Relaxed point defects in As2CuNaLi4 (R3m)

Each is one defect in a periodic cell, named by the atoms that it adds and removes. Nearby atoms may have rearranged, and its site needn't be the most stable one. Unless it was free, the lattice is the bulk crystal's, which may come from another functional.

One As vacancy (As13Cu7Li28Na7, charge -3, atomic moments summing to 0.8 μB), relaxed in r2SCAN:
55
Lattice="-2.1622 -6.2418 7.2379 -6.4867 -1.2484 -7.2379 4.3244 -4.9934 -7.2379" pbc="T T T"
Cu -2.18 -6.25 -11.902
Li -4.224 -5.137 -10.099
Na -1.881 -6.42 -9.075
Li -1.952 -3.741 -8.374
Li -4.228 -7.502 -8.112
As -2.161 -8.877 -7.353
As 0.072 -4.93 -7.395
As -4.272 -5.042 -7.349
As -6.445 -1.308 -7.282
Li -0.045 -7.481 -6.962
Li -4.373 -2.525 -6.397
Li -4.343 -9.981 -6.318
Li -2.169 -6.299 -6.191
Li 2.119 -6.219 -6.236
Li -2.283 -3.783 -5.899
Li -2.259 -11.257 -5.681
Li -4.422 -7.407 -5.497
Li -6.529 -3.695 -5.503
Li 2.108 -3.677 -5.362
Cu -0.239 -4.949 -4.889
Cu -2.306 -8.578 -4.797
Cu -4.295 -4.914 -4.74
Li 0.047 -7.557 -4.188
As -4.318 -2.505 -3.898
As -4.31 -10.086 -3.776
As -6.416 -6.279 -3.767
Li -2.172 -6.22 -3.807
As 0.2 -10.158 -3.711
As 2.331 -6.329 -3.724
As 0.175 -2.508 -3.745
Li -2.013 -3.697 -3.452
Li -2.085 -11.154 -3.106
Li -4.207 -7.506 -3.002
Li -6.413 -3.866 -2.997
Na 0.003 -5.276 -2.076
Na -1.737 -8.57 -2.036
Na -6.4 -8.823 -1.869
Na 2.029 -8.668 -1.921
Na -2.331 -1.471 -1.852
Na -4.124 -4.721 -1.84
Li -6.405 -6.245 -1.038
Li 0.031 -2.631 -0.95
Li 0.09 -10.106 -0.832
Li -2.15 -6.237 -0.634
As -4.315 -7.536 -0.043
As 0.051 -7.501 0.093
As -2.106 -3.744 0.073
Li -2.173 -8.754 0.894
Li -0.007 -4.974 0.889
Li -4.298 -5.015 1.021
Li -2.09 -6.347 2.012
Cu -4.436 -7.45 2.477
Cu 0.115 -7.499 2.625
Cu -2.036 -3.836 2.564
Li -2.115 -6.344 4.487

One As vacancy (As13Cu7Li28Na7, charge -1), relaxed in r2SCAN:
55
Lattice="-2.1622 -6.2418 7.2379 -6.4867 -1.2484 -7.2379 4.3244 -4.9934 -7.2379" pbc="T T T"
Cu -2.26 -6.256 -11.919
Li -2.157 -8.596 -10.156
Na -2.105 -5.919 -9.066
Li -4.358 -7.43 -8.308
Li -0.016 -7.448 -8.055
As -2.177 -8.714 -7.332
As -4.349 -5.041 -7.25
As 0.079 -4.983 -7.298
Li -2.15 -3.813 -6.753
Li -4.409 -9.85 -6.469
Li -2.097 -6.296 -6.357
Li 2.147 -6.178 -6.382
Li -4.384 -2.432 -6.304
Li -4.372 -7.365 -5.771
Li -2.481 -11.06 -5.732
Li 2.221 -3.65 -5.645
Li -6.638 -3.713 -5.453
Li 0.095 -7.523 -5.382
Cu -0.006 -4.945 -4.761
Cu -4.382 -4.735 -4.827
Cu -2.286 -8.545 -4.672
Li -1.996 -3.425 -4.082
As -4.334 -10.047 -3.96
Li -2.15 -6.149 -3.947
As 2.097 -6.28 -3.799
As -6.377 -6.105 -3.791
As -4.404 -2.431 -3.789
As 0.119 -9.981 -3.748
As 0.249 -2.388 -3.715
Li -4.358 -7.551 -3.318
Li -2.105 -11.145 -3.126
Li 2.191 -3.84 -3.148
Li -0.139 -7.563 -2.871
Na -4.08 -4.859 -1.997
Na -0.177 -4.793 -1.964
Na -2.107 -1.396 -2.008
Na 2.196 -8.721 -1.9
Na -6.086 -8.974 -1.81
Na -2.492 -8.858 -1.788
Li -0.011 -10.009 -1.012
Li -6.346 -6.215 -1.025
Li 0.106 -2.411 -0.844
Li -2.147 -6.225 -0.548
As -0.018 -7.465 -0.112
As -8.624 -7.44 -0.064
As -4.309 -7.431 0.048
As -2.167 -3.696 0.046
Li -0.093 -4.97 0.907
Li -4.379 -4.937 0.899
Li -2.137 -8.728 0.99
Li -2.339 -6.34 2.026
Cu -4.764 -7.187 2.444
Cu 0.055 -7.441 2.526
Cu -2.13 -3.812 2.591
Li -1.9 -6.269 4.478

One As vacancy (As13Cu7Li28Na7, charge -2, atomic moments summing to 0.4 μB), relaxed in r2SCAN:
55
Lattice="-2.1622 -6.2418 7.2379 -6.4867 -1.2484 -7.2379 4.3244 -4.9934 -7.2379" pbc="T T T"
Cu -2.264 -6.261 -11.89
Li -2.158 -8.615 -10.129
Na -2.111 -5.924 -9.049
Li -4.379 -7.431 -8.321
Li -0.014 -7.452 -8.072
As -2.185 -8.74 -7.399
As 0.111 -4.969 -7.381
As -4.348 -5.05 -7.268
Li -2.134 -3.857 -6.717
Li -4.399 -9.844 -6.457
Li 2.15 -6.159 -6.386
Li -2.038 -6.325 -6.291
Li -4.372 -2.44 -6.283
Li -4.334 -7.36 -5.795
Li -2.483 -11.075 -5.708
Li 2.221 -3.633 -5.621
Li 0.127 -7.511 -5.379
Li -6.648 -3.712 -5.435
Cu -0.057 -4.974 -4.83
Cu -4.393 -4.738 -4.839
Cu -2.229 -8.53 -4.71
Li -2.003 -3.447 -4.077
As -4.323 -10.049 -3.946
Li -2.152 -6.152 -3.856
As 2.096 -6.278 -3.802
As -6.374 -6.12 -3.795
As -4.415 -2.445 -3.775
As 0.126 -9.974 -3.742
As 0.243 -2.379 -3.712
Li -4.301 -7.512 -3.345
Li -2.1 -11.135 -3.078
Li 2.177 -3.841 -3.123
Li -0.202 -7.543 -2.905
Na -4.08 -4.86 -1.995
Na -0.22 -4.806 -2.002
Na -2.101 -1.397 -2.003
Na 2.168 -8.71 -1.907
Na -6.075 -8.971 -1.809
Na -2.509 -8.8 -1.797
Li -0.009 -9.992 -1.02
Li -6.348 -6.22 -1.016
Li 0.113 -2.418 -0.843
Li -2.177 -6.232 -0.643
As -0.02 -7.458 -0.081
As -8.618 -7.439 -0.062
As -4.33 -7.447 0.111
As -2.167 -3.673 0.069
Li -0.093 -4.976 0.894
Li -4.395 -4.935 0.907
Li -2.142 -8.738 0.988
Li -2.346 -6.345 1.983
Cu 0.062 -7.407 2.526
Cu -4.767 -7.188 2.477
Cu -2.121 -3.828 2.58
Li -1.905 -6.257 4.454

One As vacancy (As13Cu7Li28Na7, charge -4, atomic moments summing to 0.4 μB), relaxed in r2SCAN:
55
Lattice="-2.1622 -6.2418 7.2379 -6.4867 -1.2484 -7.2379 4.3244 -4.9934 -7.2379" pbc="T T T"
Cu -2.217 -6.254 -11.878
Li -2.165 -8.609 -10.086
Na -2.157 -5.909 -9.039
Li -4.45 -7.402 -8.398
Li -0.075 -7.46 -8.024
As -4.493 -4.997 -7.46
As -2.235 -8.74 -7.409
As 0.1 -4.963 -7.354
Li -2.207 -3.932 -6.782
Li -4.436 -9.921 -6.45
Li 2.225 -6.211 -6.337
Li -4.31 -2.438 -6.247
Li -1.89 -6.349 -6.111
Li -4.148 -7.461 -5.939
Li -2.452 -11.105 -5.598
Li 2.158 -3.69 -5.536
Li 0.269 -7.565 -5.259
Li -6.274 -3.801 -5.343
Cu -3.93 -5.063 -5.026
Cu -0.021 -5.125 -4.754
Cu -2.037 -8.561 -4.674
Li -2.092 -3.534 -4.146
As -4.391 -10.003 -3.937
Li -2.134 -6.168 -3.827
As 2.221 -6.248 -3.796
As 0.055 -9.962 -3.704
As -6.541 -6.208 -3.735
As -4.436 -2.306 -3.716
As 0.118 -2.321 -3.74
Li -4.306 -7.364 -3.58
Li -2.139 -11.096 -3.066
Li 2.062 -3.784 -3.022
Li -0.246 -7.473 -2.894
Na -4.102 -4.854 -2.183
Na -0.331 -4.765 -2.005
Na -2.205 -1.425 -1.978
Na -6.126 -8.824 -1.889
Na 2.122 -8.702 -1.944
Na -2.586 -8.77 -1.836
Li -0.057 -9.983 -0.999
Li -6.396 -6.194 -0.988
Li 0.044 -2.365 -0.88
Li -2.215 -6.245 -0.644
As -0.034 -7.474 -0.091
As 2.173 -11.176 -0.047
As -4.362 -7.45 0.106
As -2.222 -3.699 0.072
Li -0.04 -5.001 0.906
Li -4.442 -4.938 0.894
Li -2.206 -8.717 1.005
Li -2.294 -6.195 2.029
Cu 0.057 -7.384 2.484
Cu -4.631 -7.208 2.512
Cu -1.924 -3.688 2.548
Li -2.082 -6.238 4.486

One interstitial As atom (As15Cu7Li28Na7, charge +1), loosely relaxed in r2SCAN:
57
Lattice="-2.1622 -6.2418 7.2379 -6.4867 -1.2484 -7.2379 4.3244 -4.9934 -7.2379" pbc="T T T"
Cu -2.38 -6.046 -12.142
As -0.043 -6.002 -11.261
Li -4.354 -5.053 -10.186
Na -2.073 -6.292 -9.21
Li -0.003 -7.714 -8.171
Li -4.224 -7.547 -8.15
Li -2.155 -3.803 -7.917
As -4.34 -5.098 -7.328
As -2.17 -8.844 -7.246
As -0.014 -5.028 -7.165
Li -2.23 -6.262 -6.395
Li -4.415 -10.105 -6.346
Li 2.145 -6.249 -6.342
Li -4.313 -2.555 -6.169
Li -2.131 -11.196 -6.128
Li -0.105 -7.457 -5.676
Li -4.234 -7.758 -5.64
Li -6.507 -3.789 -5.522
Li 1.902 -3.668 -5.477
Li -2.148 -3.829 -5.227
Cu -4.352 -5.31 -4.844
Cu -2.082 -8.924 -4.58
Cu -0.013 -5.06 -4.601
As -4.393 -10.006 -3.772
As -2.178 -6.358 -3.819
As 2.21 -6.253 -3.765
As 0.121 -9.981 -3.729
As -6.583 -6.406 -3.75
As -0.057 -2.592 -3.719
As -4.218 -3.332 -3.564
Li 0.007 -7.526 -3.214
Li -4.341 -7.561 -3.11
Li -6.562 -3.978 -2.915
Li -1.992 -3.971 -2.645
Li -2.188 -10.659 -2.391
Na -2.314 -1.331 -1.949
Na -6.444 -8.877 -1.786
Na 2.047 -8.772 -1.844
Na -4.299 -5.296 -1.758
Na 0.094 -5.206 -1.799
Na -2.136 -8.384 -1.745
Li -6.57 -6.354 -1.147
Li -0.027 -2.588 -0.9
Li -0.018 -10.052 -0.788
Li -2.12 -6.211 -0.535
As -0.016 -0.103 -0.096
As -4.363 -7.536 -0.012
As 0.007 -7.552 0.062
As -2.139 -3.776 0.064
Li 0.084 -5.053 0.942
Li -2.27 -8.705 0.974
Li -4.276 -4.987 0.969
Li -2.015 -6.036 1.954
Cu -4.094 -7.302 2.443
Cu 0 -7.487 2.622
Cu -2.221 -3.588 2.557
Li -2.206 -6.408 4.422

One interstitial As atom (As15Cu7Li28Na7, charge -1), loosely relaxed in r2SCAN:
57
Lattice="-2.1622 -6.2418 7.2379 -6.4867 -1.2484 -7.2379 4.3244 -4.9934 -7.2379" pbc="T T T"
Cu -2.167 -6.701 -11.52
Li -2.239 -8.778 -10.097
Li -0.097 -5.024 -10.026
Na -2.229 -6.24 -8.907
Li 0.006 -7.556 -8.112
Li -2.168 -3.711 -8.065
Li -4.358 -7.535 -8
As -2.138 -8.703 -7.275
As 0.018 -5.037 -7.307
As -4.295 -5.041 -7.182
Li -1.984 -6.24 -6.263
Li 2.292 -5.791 -6.288
Li -4.653 -2.353 -6.325
As -4.413 -11.639 -6.168
Li -4.279 -9.326 -6.095
Li 0.356 -7.387 -5.628
Li -2.433 -3.7 -5.475
Li -4.13 -6.932 -5.282
Li -2.266 -10.985 -5.191
Cu -1.902 -8.513 -4.774
Cu 0.02 -4.894 -4.812
Cu -4.775 -4.616 -4.763
Cu -6.203 -8.357 -4.722
As -0.097 -10.048 -3.774
As -6.502 -6.16 -3.774
As -0.064 -2.651 -3.785
As 2.11 -6.419 -3.699
As -2.125 -6.296 -3.702
As -4.367 -9.871 -3.562
As -4.299 -2.534 -3.626
Li 0.004 -7.633 -3.076
Li -2.182 -3.877 -2.963
Li 2.151 -3.884 -3.033
Li -4.347 -7.481 -2.829
Na -6.441 -8.871 -1.981
Na 0.002 -5.203 -1.966
Na -2.278 -1.404 -1.975
Na -2.105 -8.758 -1.88
Na -4.43 -5.041 -1.865
Na 2.128 -8.876 -1.752
Li -0.011 -2.832 -0.988
Li -2.226 -6.25 -0.94
As -0.038 -0.477 -0.93
Li 0.074 -10.066 -0.697
Li -6.635 -6.341 -0.586
As -4.392 -7.521 0.001
As -0.116 -7.459 0.022
As -2.218 -3.832 0.025
Li -2.323 -8.831 0.896
Li -4.395 -5.003 0.928
Li -0.012 -5.014 0.879
Li -2.16 -6.33 1.483
Li -0.486 -2.613 1.648
Li -0.061 -9.431 1.868
Cu -4.379 -7.42 2.481
Cu -2.27 -3.986 2.665
Li -2.197 -6.309 3.939

One interstitial Na atom (As14Cu7Li28Na8, charge +1), loosely relaxed in r2SCAN:
57
Lattice="-2.1622 -6.2418 7.2379 -6.4867 -1.2484 -7.2379 4.3244 -4.9934 -7.2379" pbc="T T T"
Cu -2.33 -6.054 -11.81
Li -2.224 -8.652 -10.101
Li -0.169 -4.904 -10.101
Na -2.269 -6.199 -9.024
Li -4.426 -7.467 -8.123
Li -0.1 -7.526 -8.128
Li -2.31 -3.651 -8.115
As -4.527 -4.923 -7.43
As -2.276 -8.783 -7.268
As 4.182 -4.968 -7.215
As -0.194 -4.923 -7.189
Li -4.437 -9.989 -6.352
Li 1.96 -6.167 -6.267
Cu -2.547 -5.45 -6.327
Li -4.274 -2.412 -6.34
Li -1.05 -7.065 -5.948
Li -6.452 -3.241 -5.673
Li -3.966 -7.565 -5.613
Li -1.854 -3.365 -5.529
Li -2.329 -11.274 -5.369
Li 2.019 -3.614 -5.447
Li 0.688 -8.105 -4.936
Na -4.539 -4.923 -4.663
Cu -0.005 -5.077 -4.637
Cu -2.091 -8.855 -4.541
As -4.432 -9.932 -3.767
As -2.222 -6.296 -3.834
As 2.102 -6.261 -3.719
As -0.138 -2.514 -3.71
As -4.465 -2.334 -3.683
As -0.152 -10.02 -3.598
As -6.637 -6.371 -3.591
Li -2.301 -3.689 -3.081
Li -4.42 -7.517 -3.018
Li 2.044 -3.742 -2.939
Li -0.183 -7.435 -2.795
Na -6.631 -8.743 -1.924
Na 2.07 -8.744 -1.916
Na -0.189 -4.944 -1.862
Na -2.312 -8.673 -1.768
Na -4.38 -5.055 -1.766
Na -2.365 -1.239 -1.807
Li -0.18 -2.46 -0.889
Li -0.115 -9.955 -0.831
Li -6.603 -6.27 -0.8
Li -2.24 -6.196 -0.595
As -4.397 -7.451 0.036
As -0.071 -7.454 -0.035
As -2.294 -3.717 0.148
Li -0.025 -5.018 0.937
Li -2.134 -8.468 0.986
Li -4.547 -5.052 0.978
Li -2.24 -5.961 2.039
Cu 0.196 -7.307 2.448
Cu -1.432 -3.527 2.53
Cu -4.354 -7.354 2.633
Li -2.356 -6.294 4.476

One interstitial Li atom (As14Cu7Li29Na7, charge +1), loosely relaxed in r2SCAN:
57
Lattice="-2.1622 -6.2418 7.2379 -6.4867 -1.2484 -7.2379 4.3244 -4.9934 -7.2379" pbc="T T T"
Cu -2.247 -6.086 -11.754
Li -4.359 -4.973 -10.213
Li -2.193 -8.587 -10.125
Li -0.081 -4.959 -10.025
Na -2.246 -6.13 -8.89
Li -4.462 -7.474 -8.065
Li 0.016 -7.434 -8.1
Li -2.181 -3.621 -8.13
As -2.248 -8.624 -7.265
As -4.415 -4.869 -7.26
As 0.016 -4.865 -7.241
Li -4.269 -10.011 -6.357
Li 2.117 -6.122 -6.271
Li -4.175 -2.365 -6.319
Cu -3.251 -6.571 -6.098
Li -1.016 -6.653 -5.97
Li -2.077 -4.147 -5.668
Li -6.248 -3.305 -5.628
Li 2.179 -3.503 -5.548
Li -2.243 -11.241 -5.227
Li -4.912 -7.96 -5.188
Li 0.657 -8.033 -5.073
Cu -2.288 -8.621 -4.704
Li -4.47 -4.957 -4.621
Cu 0.227 -4.927 -4.645
As -2.225 -6.164 -3.778
As -4.341 -9.959 -3.685
As -0.143 -9.978 -3.696
As -6.53 -6.306 -3.652
As 2.128 -6.24 -3.692
As -0.099 -2.521 -3.691
As -4.411 -2.411 -3.701
Li -2.262 -3.643 -3.155
Li -0.157 -7.383 -2.886
Li -4.313 -7.449 -2.842
Na 2.09 -8.721 -1.96
Na -6.548 -8.716 -1.897
Na -2.172 -8.697 -1.835
Na -4.306 -4.939 -1.834
Na -0.122 -4.891 -1.84
Na -2.224 -1.217 -1.849
Li -0.018 -9.954 -0.852
Li -6.554 -6.214 -0.798
Li -0.093 -2.446 -0.832
Li -2.179 -6.209 -0.651
As 2.136 -11.194 0.029
As -4.362 -7.379 -0.019
As -0.052 -7.473 0.054
As -2.23 -3.699 0.117
Li -4.639 -4.96 0.909
Li -2.305 -8.627 0.966
Li -0.024 -4.955 0.959
Li -2.536 -5.787 1.857
Cu -4.368 -7.598 2.532
Cu -0.655 -7.313 2.513
Cu -1.436 -3.473 2.528
Li -2.276 -6.239 4.342

One interstitial Cu atom (As14Cu8Li28Na7, charge +1), loosely relaxed in r2SCAN:
57
Lattice="-2.1622 -6.2418 7.2379 -6.4867 -1.2484 -7.2379 4.3244 -4.9934 -7.2379" pbc="T T T"
Cu -2.157 -6.111 -11.862
Li -2.403 -8.583 -9.895
Na -2.181 -6.123 -9.064
Li -4.37 -7.468 -8.193
Li -2.19 -3.689 -8.158
Li -0.041 -7.52 -8.047
As -2.202 -8.783 -7.251
As -4.35 -5.001 -7.318
As -0.031 -4.907 -7.299
As 4.262 -5.014 -7.221
Li -1.847 -6.423 -6.378
Li 1.938 -6.135 -6.377
Li -4.333 -10.073 -6.297
Li -4.35 -2.589 -6.234
Li -1.803 -3.527 -5.756
Li -4.244 -7.676 -5.741
Li -2.122 -11.318 -5.494
Li 2.144 -3.717 -5.529
Li 0.168 -7.654 -5.31
Cu -3.475 -5.284 -5.197
Cu -2.089 -8.786 -4.701
Cu 0.032 -5.036 -4.689
Cu -5.37 -4.535 -4.262
As -4.376 -9.942 -3.753
As 2.101 -6.203 -3.763
As -0.041 -2.495 -3.762
As -0.042 -9.999 -3.726
As -2.043 -6.336 -3.735
As -4.449 -2.425 -3.666
As -6.657 -6.331 -3.623
Li -2.25 -3.739 -3.262
Li -4.372 -7.425 -3.2
Li -2.224 -11.14 -2.96
Li 2.11 -3.717 -3.018
Li 0.045 -7.507 -2.841
Na -2.229 -8.659 -1.873
Na -0.102 -4.939 -1.853
Na -2.261 -1.328 -1.872
Na 2.103 -8.831 -1.764
Na -6.498 -8.716 -1.841
Na -4.277 -5.017 -1.822
Li -0.061 -9.999 -0.892
Li -0.039 -2.481 -0.877
Li -6.494 -6.264 -0.824
Li -2.149 -6.212 -0.713
As -4.346 -7.484 0.033
As 0.025 -7.455 -0.007
As -2.2 -3.71 0.086
Li -2.046 -8.566 0.9
Li -4.363 -5.016 0.936
Li 0.023 -4.907 1
Li -0.4 -2.124 1.565
Li -2.131 -6.084 1.871
Cu 0.051 -7.462 2.544
Cu -4.184 -7.408 2.555
Cu -1.986 -3.657 2.685
Li -2.296 -6.293 4.373

As in place of one Na atom (As15Cu7Li28Na6, charge +2), loosely relaxed in r2SCAN:
56
Lattice="-2.1622 -6.2418 7.2379 -6.4867 -1.2484 -7.2379 4.3244 -4.9934 -7.2379" pbc="T T T"
Cu -2.354 -6.304 -12.082
Li -2.188 -8.696 -10.264
Li -4.274 -5.05 -10.218
As -1.719 -6.109 -9.779
Li -3.734 -7.172 -8.408
Li -2.161 -4.01 -8.076
Li -0.157 -7.426 -8.044
As -2.207 -8.788 -7.132
As -4.361 -4.98 -7.145
As 0.039 -4.951 -7.118
Li -2.157 -6.257 -6.363
Li -4.341 -2.478 -6.36
Li -4.386 -10.105 -6.347
Li 2.133 -6.264 -6.318
Li -4.378 -7.601 -5.957
Li -6.463 -3.868 -5.658
Li 1.946 -3.662 -5.567
Li -2.183 -11.247 -5.489
Li -0.003 -7.492 -5.474
Li -2.163 -3.793 -5.507
Cu -4.305 -5.271 -4.703
Cu -2.122 -8.757 -4.58
Cu -0.012 -5.011 -4.571
As -4.177 -10.102 -3.762
As 2.053 -6.293 -3.796
As -4.293 -2.46 -3.755
As 0.084 -9.901 -3.741
As -6.494 -6.272 -3.739
As -2.169 -6.225 -3.708
As 0.004 -2.499 -3.693
Li -4.325 -7.498 -3.192
Li -1.865 -11.057 -2.863
Li -0.12 -7.515 -2.89
Li -2.066 -3.796 -2.826
Na -6.402 -8.761 -1.872
Na 2.151 -8.616 -1.792
Na -4.352 -5.011 -1.842
Na -2.141 -1.311 -1.762
Na -2.273 -8.675 -1.699
Na 0.118 -5.096 -1.719
Li 0.006 -9.98 -0.857
Li 0.037 -2.533 -0.919
Li -6.5 -6.259 -0.825
Li -2.181 -6.212 -0.803
As -2.184 -3.754 0.012
As -0.027 -0.06 -0.014
As -4.372 -7.49 0.064
As -0.031 -7.538 0.054
Li -0.074 -5.05 0.949
Li -4.398 -4.968 0.906
Li -2.269 -8.65 0.982
Li -2.342 -6.107 1.737
Cu -0.272 -7.345 2.482
Cu -4.347 -7.461 2.622
Cu -2.138 -3.68 2.583
Li -2.159 -6.232 4.31

As in place of one Na atom (As15Cu7Li28Na6, charge -2), relaxed in r2SCAN:
56
Lattice="-2.1622 -6.2418 7.2379 -6.4867 -1.2484 -7.2379 4.3244 -4.9934 -7.2379" pbc="T T T"
Cu -2.477 -6.098 -12.322
Li 0.011 -5.263 -10.842
Li -4.118 -5.15 -10.453
Li -1.885 -7.365 -10.072
As -1.745 -4.987 -9.328
Li -3.456 -6.743 -8.425
Li -0.246 -7.268 -8.089
Li -2.31 -3.847 -7.366
As -2.243 -8.721 -7.255
As -4.565 -5.038 -6.953
As 0.009 -5.026 -6.828
Li -4.538 -10.098 -6.683
Li 2.221 -6.324 -6.293
Li -2.17 -6.294 -6.177
Li -4.401 -2.537 -6.225
Li -4.483 -7.614 -6.123
Li -2.33 -11.081 -5.988
Li 1.86 -3.588 -5.618
Li 0.052 -7.449 -5.422
Li -6.256 -3.992 -4.933
Li -1.858 -3.899 -4.938
Cu -2.124 -8.739 -4.736
Cu -3.978 -5.178 -4.619
Cu 0.206 -5.125 -4.383
As -4.379 -9.986 -4.27
As -0.035 -10.053 -3.753
As 2.263 -6.363 -3.76
As -6.598 -6.373 -3.706
As -4.016 -2.811 -3.745
As -2.076 -6.378 -3.583
As 0.062 -2.587 -3.622
Li -4.36 -7.512 -3.392
Li -0.054 -7.642 -2.838
Li -2.052 -3.95 -2.578
Na 2.399 -8.506 -1.988
Na -6.276 -9.109 -1.881
Na -2.395 -8.963 -1.862
Na -4.567 -4.938 -1.89
Na -2.298 -1.289 -1.89
Na 0.244 -5.19 -1.646
Li -6.546 -6.488 -1.126
Li -0.056 -10.023 -0.945
Li -2.264 -6.324 -0.892
Li -0.064 -2.562 -0.681
As -0.173 -7.593 -0.042
As -4.441 -7.477 -0.007
As -2.29 -3.804 -0.009
Li -4.398 -4.962 0.909
Li -2.331 -8.682 0.962
Li -0.2 -5.013 1.027
Li -2.315 -6.256 1.823
Cu -4.425 -7.57 2.471
Cu -0.073 -7.443 2.526
Cu -2.175 -3.797 2.502
Li -2.174 -6.339 4.395
As -2.182 -6.297 7.031

As in place of one Na atom (As15Cu7Li28Na6, charge -1, atomic moments summing to 0.6 μB), loosely relaxed in r2SCAN:
56
Lattice="-2.1622 -6.2418 7.2379 -6.4867 -1.2484 -7.2379 4.3244 -4.9934 -7.2379" pbc="T T T"
Cu -2.409 -6.092 -12.183
Li 0.053 -5.282 -10.857
Li -4.136 -5.103 -10.341
Li -1.919 -7.597 -10.012
As -1.614 -5.199 -9.258
Li -3.532 -6.817 -8.423
Li -0.189 -7.353 -8.102
Li -2.374 -3.849 -7.448
As -2.24 -8.738 -7.253
As -4.579 -5.029 -6.989
As -0.029 -4.989 -6.885
Li -4.514 -10.064 -6.607
Li 2.245 -6.322 -6.317
Li -2.184 -6.289 -6.227
Li -4.398 -2.527 -6.242
Li -4.475 -7.574 -6.076
Li -2.29 -11.103 -5.967
Li 1.9 -3.629 -5.595
Li 0.055 -7.454 -5.446
Li -6.258 -3.988 -5.016
Li -1.909 -3.833 -5.017
Cu -2.098 -8.748 -4.726
Cu -3.978 -5.16 -4.661
Cu 0.131 -5.077 -4.37
As -4.309 -9.989 -4.134
As -0.025 -10.046 -3.763
As 2.202 -6.319 -3.794
As -4.034 -2.802 -3.792
As -6.597 -6.357 -3.718
As 0.049 -2.563 -3.672
As -2.086 -6.369 -3.634
Li -4.363 -7.487 -3.351
Li -0.07 -7.628 -2.876
Li -2.056 -3.931 -2.615
Na 2.327 -8.512 -1.968
Na -6.377 -8.991 -1.866
Na -2.393 -9 -1.887
Na -4.526 -4.99 -1.906
Na -2.303 -1.28 -1.901
Na 0.19 -5.182 -1.642
Li -6.569 -6.406 -1.103
Li -0.034 -9.992 -0.942
Li -2.26 -6.331 -0.891
Li -0.085 -2.545 -0.687
As -0.15 -7.581 -0.014
As -4.44 -7.499 -0.025
As -2.287 -3.788 -0.015
Li -2.318 -8.667 0.931
Li -4.369 -4.98 0.896
Li -0.2 -5.01 1.013
Li -2.259 -6.269 1.837
Cu -4.384 -7.54 2.466
Cu -0.022 -7.47 2.538
Cu -2.166 -3.794 2.499
Li -2.199 -6.297 4.393
As -2.212 -6.269 7.114

As in place of one Li atom (As15Cu7Li27Na7, charge +2), relaxed in r2SCAN:
56
Lattice="-2.1622 -6.2418 7.2379 -6.4867 -1.2484 -7.2379 4.3244 -4.9934 -7.2379" pbc="T T T"
Cu -2.185 -6.236 -11.927
Li -2.202 -8.711 -10.167
Li -4.323 -5.034 -10.156
Li -0.058 -4.99 -10.238
Na -2.166 -6.242 -9.109
Li -4.344 -7.446 -8.154
Li -2.152 -3.77 -8.16
Li -0.039 -7.502 -8.132
As -2.19 -8.751 -7.271
As -4.342 -5.012 -7.273
As -0.019 -4.993 -7.281
Li -2.122 -6.247 -6.37
Li -4.37 -2.525 -6.37
Li -4.33 -9.987 -6.299
Li 2.162 -6.192 -6.349
Li -2.206 -11.291 -5.563
Li 0.093 -7.516 -5.609
Li -4.242 -7.398 -5.64
Li -2.21 -3.774 -5.633
Li -6.467 -3.726 -5.483
Li 2.121 -3.703 -5.458
Cu -2.119 -8.719 -4.774
Cu -4.259 -4.957 -4.673
Cu -0.019 -5.03 -4.722
As 2.117 -6.259 -3.785
As -2.173 -6.249 -3.816
As -4.338 -2.506 -3.818
As -4.357 -9.998 -3.748
As -0.025 -9.99 -3.731
As -6.425 -6.186 -3.744
As -0.033 -2.543 -3.742
Li -4.318 -7.5 -3.074
Li -0.025 -7.449 -3.117
Li -2.24 -3.765 -3.079
Na -6.47 -8.775 -1.874
Na -2.17 -8.67 -1.891
Na -0.107 -5.033 -1.86
Na -2.239 -1.295 -1.884
Na 2.111 -8.683 -1.836
Na -4.275 -5.027 -1.847
Li -6.513 -6.239 -0.872
Li -0.031 -10.024 -0.802
Li -0.001 -2.496 -0.824
Li -2.198 -6.25 -0.562
As -4.413 -7.547 -0.072
As 2.145 -11.227 -0.013
As 0.002 -7.511 0.023
As -2.182 -3.694 -0.036
Li -2.231 -8.766 0.863
Li -4.343 -5.035 0.904
Li -0.023 -4.967 0.894
As -2.094 -6.32 2.092
Cu -4.263 -7.489 2.47
Cu 0.176 -7.413 2.537
Cu -2.07 -3.833 2.551
Li -2.202 -6.226 4.594

As in place of one Li atom (As15Cu7Li27Na7, charge -2), relaxed in r2SCAN:
56
Lattice="-2.1622 -6.2418 7.2379 -6.4867 -1.2484 -7.2379 4.3244 -4.9934 -7.2379" pbc="T T T"
As -2.147 -6.182 -14.333
Cu -1.927 -6.439 -11.865
Li -2.231 -8.738 -10.34
Li -0.028 -4.929 -10.013
Li -4.197 -4.96 -9.926
Na -2.073 -6.258 -9.005
Li -4.175 -7.638 -8.179
Li 0.117 -7.451 -8.058
Li -2.223 -3.6 -8.083
As -2.084 -8.675 -7.156
As 0.058 -5.02 -7.205
As -4.228 -4.925 -7.232
Li -4.334 -9.789 -6.327
Li 2.237 -6.291 -6.254
Li -2.164 -6.197 -6.26
Li -4.127 -2.334 -6.338
Li -4.885 -6.973 -5.803
Li -6.24 -4.258 -5.644
Li -0.062 -7.58 -5.487
Li -2.375 -10.88 -5.39
Li -1.616 -3.626 -5.377
Li 2.552 -3.974 -5.189
Cu -3.811 -4.716 -4.773
Cu -2.313 -8.495 -4.613
Cu 0.223 -5.087 -4.533
As -6.616 -6.23 -3.853
As -4.297 -10.047 -3.733
As -0.213 -9.836 -3.657
As 2.212 -6.274 -3.68
As -2.078 -6.14 -3.729
As -4.311 -2.508 -3.624
As 0.22 -2.694 -3.55
Li -4.316 -7.451 -3.306
Li -0.013 -7.401 -2.895
Li -2.073 -3.691 -2.853
Na 2.057 -9.004 -2.032
Na -6.805 -8.476 -2.016
Na -4.422 -4.859 -2.015
Na -1.908 -1.126 -1.814
Na -2.205 -8.666 -1.735
Na 0.081 -4.986 -1.6
As -4.663 -7.301 -0.873
Li -2.335 -6.2 -0.923
Li -6.661 -6.025 -0.774
Li 0.119 -2.479 -0.809
Li 0.016 -9.978 -0.72
As 0.149 -7.496 -0.117
As -2.131 -3.681 -0.067
Li -4.143 -5.138 0.975
Li -1.528 -8.989 1.123
As -3.345 -7.558 1.123
Li -1.125 -5.697 1.141
Cu 0.179 -7.634 2.527
Cu -2.069 -3.607 2.47
Cu -4.843 -7.205 2.844
Li -2.403 -6.329 3.172
